Relaxed structures from a DFT study of the aqueous equilibrium [Ag(NH2OH)(H2O)2]⁺ + NH2OH ⇌ [Ag(NH2OH)2(H2O)2]⁺; ligand, in any protonation state: hydroxylamine

They can include metastable forms and fragments. Learned potentials proposed many of the starting structures.

A dissolved species (1 Ag, 8 H, 2 N and 3 O atoms, charge +1, singlet), relaxed in B3LYP-D4 in a continuum of water:
14
pbc="F F F"
Ag -0.51 -0.267 1.108
N 1.228 0.79 1.851
O 2.079 1.258 0.811
H 0.97 1.613 2.406
H 1.809 0.2 2.456
N -2.024 -1.204 -0.126
O -1.761 -1.075 -1.519
H -2.953 -0.8 0.03
H -2.107 -2.209 0.061
O 0.678 0.353 -1.472
H 1.313 -0.192 -1.966
H 1.648 0.974 -0.029
H -0.912 -0.578 -1.581
H 0.541 1.138 -2.029

A dissolved species (1 Ag, 6 H, 2 N and 2 O atoms, charge +1, singlet), relaxed in B3LYP-D4 in a continuum of water:
11
pbc="F F F"
Ag -0.186 0.23 0.025
N 0.148 0.262 2.159
O 1.482 0.18 2.649
H -0.219 1.141 2.54
H -0.379 -0.491 2.616
N -0.532 0.206 -2.106
O -0.76 -1.041 -2.753
H 0.249 0.652 -2.6
H -1.364 0.769 -2.316
H 2.013 -0.183 1.922
H -0.453 -1.724 -2.135

A dissolved species (1 Ag, 6 H, 2 N and 2 O atoms, charge +1, singlet), relaxed in B3LYP-D4 in a continuum of water:
11
pbc="F F F"
Ag -0.019 -0.162 0.306
N 1.694 0.325 1.527
O 2.6 1.324 1.073
H 1.37 0.651 2.444
H 2.256 -0.516 1.702
N -1.736 -0.658 -0.895
O -1.66 -0.09 -2.192
H -2.596 -0.322 -0.444
H -1.823 -1.676 -0.992
H 2.379 1.485 0.142
H -2.465 -0.361 -2.671

A dissolved species (1 Ag, 6 H, 2 N and 2 O atoms, charge +1, singlet), relaxed in B3LYP-D4 in a continuum of water:
11
pbc="F F F"
Ag -0.023 -0.15 0.206
N -1.178 1.364 1.207
O -1.45 2.474 0.367
H -2.073 0.975 1.529
H -0.68 1.703 2.039
N 1.125 -1.691 -0.762
O 1.651 -1.264 -2.008
H 0.543 -2.522 -0.924
H 1.907 -1.982 -0.164
H 2.155 -2.013 -2.377
H -1.977 3.106 0.889

A dissolved species with 12 outer waters (1 Ag, 32 H, 2 N and 15 O atoms, charge +1, singlet), relaxed in B3LYP-D4 in a continuum of water:
50
pbc="F F F"
Ag -0.883 -1.014 0.551
N 0.754 0.053 1.441
O 1.751 0.403 0.475
H 0.419 0.942 1.841
H 1.244 -0.441 2.204
N -2.303 -1.825 -0.847
O -1.952 -1.502 -2.197
H -3.223 -1.392 -0.685
H -2.411 -2.852 -0.813
O 0.416 -0.144 -1.884
H 1.041 -0.31 -2.607
H 1.365 0.166 -0.408
H -1.05 -1.085 -2.155
H 0.088 0.793 -2.008
O 1.467 1.702 4.647
H 1.635 0.744 4.467
H 1.19 1.746 5.574
O -0.558 2.348 -1.929
H -0.105 2.733 -1.138
H -0.318 2.923 -2.694
O -2.108 -3.873 -3.681
H -1.26 -4.088 -4.098
H -1.98 -2.981 -3.288
O -2.52 -4.789 -1.089
H -1.738 -5.249 -0.747
H -2.326 -4.635 -2.043
O 4.568 -1.327 3.381
H 4.862 -2.246 3.474
H 4.521 -1.166 2.404
O 0.917 3.194 0.234
H 1.473 2.392 0.223
H 0.454 3.127 1.098
O 4.285 -0.732 0.727
H 3.375 -0.368 0.63
H 4.304 -1.512 0.151
O -4.509 0.196 -0.182
H -3.997 0.679 -0.874
H -4.13 0.494 0.659
O -0.2 2.667 2.728
H -1.124 2.511 2.973
H 0.346 2.352 3.494
O -3.048 1.196 -2.303
H -2.75 0.288 -2.503
H -2.211 1.674 -2.1
O 1.946 -0.909 3.939
H 2.907 -1.124 3.812
H 1.581 -1.628 4.475
O 0.104 3.943 -4.086
H -0.643 4.495 -4.369
H 0.335 3.427 -4.874

A dissolved species with 12 outer waters (1 Ag, 30 H, 2 N and 14 O atoms, charge +1, singlet), relaxed in B3LYP-D4 in a continuum of water:
47
pbc="F F F"
Ag 0.306 -0.937 -0.177
N 2.004 -0.468 1.057
O 2.725 0.722 0.761
H 1.695 -0.399 2.038
H 2.696 -1.222 1.009
N -1.413 -1.518 -1.316
O -1.527 -0.855 -2.575
H -2.27 -1.302 -0.776
H -1.426 -2.526 -1.508
H 2.055 1.362 0.349
H -2.522 -0.814 -2.775
O 0.828 0.495 3.64
H 1.693 0.967 3.752
H 0.566 0.194 4.522
O -3.898 -0.494 -0.122
H -4.393 -0.737 0.674
H -3.477 0.386 0.069
O 5.505 0.316 0.941
H 4.555 0.485 0.765
H 5.707 -0.503 0.464
O -0.67 2.218 2.154
H -0.789 3.028 2.672
H -0.191 1.586 2.75
O 0.942 2.387 -0.087
H 0.356 2.134 -0.837
H 0.351 2.408 0.702
O -4.121 -0.847 -2.872
H -4.245 -1.798 -3.108
H -4.307 -0.773 -1.911
O -2.616 1.866 0.168
H -2.056 1.904 -0.639
H -1.979 1.928 0.912
O 3.197 1.793 3.376
H 3.995 1.275 3.634
H 3.104 1.595 2.421
O 5.461 0.206 3.702
H 6.248 0.649 4.052
H 5.586 0.194 2.722
O -1.42 -2.991 -4.471
H -1.267 -2.215 -3.893
H -0.749 -3.638 -4.207
O -0.898 1.767 -2.053
H -1.073 0.845 -2.356
H -0.996 2.332 -2.834
O -4.06 -3.462 -3.745
H -4.106 -4.134 -3.048
H -3.106 -3.413 -3.994

A dissolved species with 12 outer waters (1 Ag, 34 H, 2 N and 16 O atoms, charge +1, singlet), relaxed in B3LYP-D4 in a continuum of water:
53
pbc="F F F"
Ag -0.931 -0.403 1.874
N 1.076 -0.019 2.68
O 2.041 0.176 1.639
H 1.102 0.833 3.252
H 1.429 -0.802 3.25
N -2.382 -0.993 0.335
O -1.727 -1.187 -0.921
H -3.093 -0.254 0.19
H -2.874 -1.87 0.523
O 0.569 0.123 -0.586
H 1.086 -0.047 -1.413
H 1.53 0.108 0.78
H -0.847 -0.716 -0.832
H 0.251 1.065 -0.594
O -0.463 2.59 -0.27
H -0.952 2.468 0.579
H -1.165 2.686 -0.954
O 1.899 -0.743 -2.773
H 2.505 -0.262 -3.356
H 1.273 -1.239 -3.361
O -0.339 -3.562 -1.631
H -0.886 -2.842 -1.257
H 0.577 -3.382 -1.308
O -4.118 1.35 -0.016
H -3.646 1.845 -0.725
H -4.998 1.177 -0.382
O 0.156 -2.377 -4.075
H -0.108 -2.858 -3.249
H -0.667 -2.007 -4.428
O 0.605 2.931 3.57
H 0.669 3.724 4.123
H 1.138 3.123 2.759
O 3.365 -2.24 1.398
H 4.334 -2.192 1.387
H 3.054 -1.307 1.453
O -1.626 2.178 2.195
H -0.932 2.53 2.805
H -2.458 2.601 2.452
O -2.587 2.538 -2.015
H -2.539 1.726 -2.585
H -2.917 3.251 -2.583
O 2.094 -2.593 3.868
H 2.728 -2.531 4.599
H 2.648 -2.614 3.056
O 2.308 -2.981 -1.092
H 2.342 -2.165 -1.632
H 2.68 -2.734 -0.216
O -2.512 0.127 -3.251
H -2.303 -0.394 -2.443
H -1.747 -0.002 -3.833
O 1.957 3.045 1.175
H 1.203 3.02 0.552
H 2.198 2.104 1.285
